Relaxed surfaces of InSnO2 (R-3m)

Miller indices refer to the conventional cell with roughly a = 3.3 Å, c = 20.3 Å. A slab's termination, or an adsorbate's site, needn't be the most stable one. Unless it was free, the lattice is the bulk crystal's, which may come from another functional.

A (01-15) slab (14 In, 28 O and 14 Sn atoms), relaxed in PBEsol:
56
Lattice="6.551 0 0 1.6378 8.2658 0 0 0 30.628" pbc="T T F"
In 1.633 7.786 6.796
O 3.174 5.89 7.507
O 6.649 5.893 7.506
Sn 4.912 4.614 7.62
Sn 1.636 4.407 7.83
O 1.636 8.068 9.121
O 4.915 8.105 9.458
O 4.913 5.244 9.627
In 3.282 6.785 9.561
In 6.544 6.781 9.566
O 1.636 5.238 9.731
Sn 3.28 1.741 10.448
Sn 6.548 1.724 10.642
O 6.549 6.446 11.709
O 3.276 6.464 11.703
In 4.908 4.997 11.815
In 1.643 5.001 11.857
O 3.28 3.578 12
O 6.546 3.551 11.979
Sn 1.656 0.123 12.945
Sn 4.897 0.117 12.954
O 1.63 4.848 14.032
O 4.922 4.851 14.011
In 3.281 3.401 14.151
In 6.546 3.402 14.165
O 1.635 1.959 14.29
O 4.916 1.952 14.302
Sn 1.638 6.72 15.314
Sn 4.913 6.72 15.314
O 3.273 3.222 16.326
O 6.553 3.215 16.338
In 1.642 1.773 16.463
In 4.908 1.773 16.476
O 3.267 0.324 16.617
O 6.559 0.326 16.596
Sn 3.292 5.058 17.674
Sn 6.533 5.051 17.683
O 1.643 1.623 18.649
O 4.908 1.596 18.628
In 3.281 0.178 18.813
In 6.546 0.174 18.771
O 3.277 6.994 18.919
O 6.551 6.976 18.925
Sn 1.641 3.451 19.985
Sn 4.909 3.433 20.18
O 1.639 8.202 20.897
O 4.913 8.196 21.001
In 3.282 6.659 21.062
In 6.545 6.655 21.067
O 4.911 5.335 21.17
O 1.64 5.372 21.507
Sn 6.553 0.767 22.798
Sn 3.276 0.561 23.008
O 3.177 7.547 23.122
O 6.652 7.55 23.121
In 1.643 5.654 23.832

A (10-11) slab (12 In, 24 O and 12 Sn atoms), relaxed in PBEsol:
48
Lattice="3.2755 0 0 0 13.6917 0 0 0 31.1969" pbc="T T F"
In 0 13.381 6.957
Sn 0 3.217 8.155
O 1.638 12.529 8.237
O 0 1.217 8.731
Sn 1.638 10.233 8.665
O 1.638 8.009 8.998
In 1.638 0.26 9.867
O 0 3.957 10.128
In 0 7.247 10.059
O 0 13.092 11.004
O 1.638 6.198 11.117
Sn 0 10.82 11.414
O 1.638 1.763 11.52
Sn 1.638 4.015 11.48
O 0 8.546 11.792
In 0 0.811 12.672
In 1.638 7.602 12.875
O 1.638 13.541 13.753
O 0 6.662 13.964
Sn 0 4.387 14.234
Sn 1.638 11.261 14.174
O 0 2.121 14.429
O 1.638 8.984 14.573
In 1.638 1.144 15.515
In 0 8.053 15.682
O 0 0.213 16.624
O 1.638 7.076 16.767
Sn 1.638 4.81 16.963
Sn 0 11.627 17.023
O 1.638 2.534 17.233
O 0 9.348 17.443
In 0 1.595 18.322
In 1.638 8.386 18.525
O 1.638 0.651 19.405
Sn 0 5.182 19.716
O 0 7.434 19.677
Sn 1.638 12.069 19.783
O 0 2.998 20.08
O 1.638 9.796 20.193
In 1.638 1.949 21.138
O 1.638 5.239 21.069
In 0 8.937 21.329
O 0 1.187 22.199
O 1.638 7.98 22.466
Sn 0 12.655 22.532
Sn 1.638 5.98 23.042
O 0 10.359 22.96
In 1.638 9.507 24.24
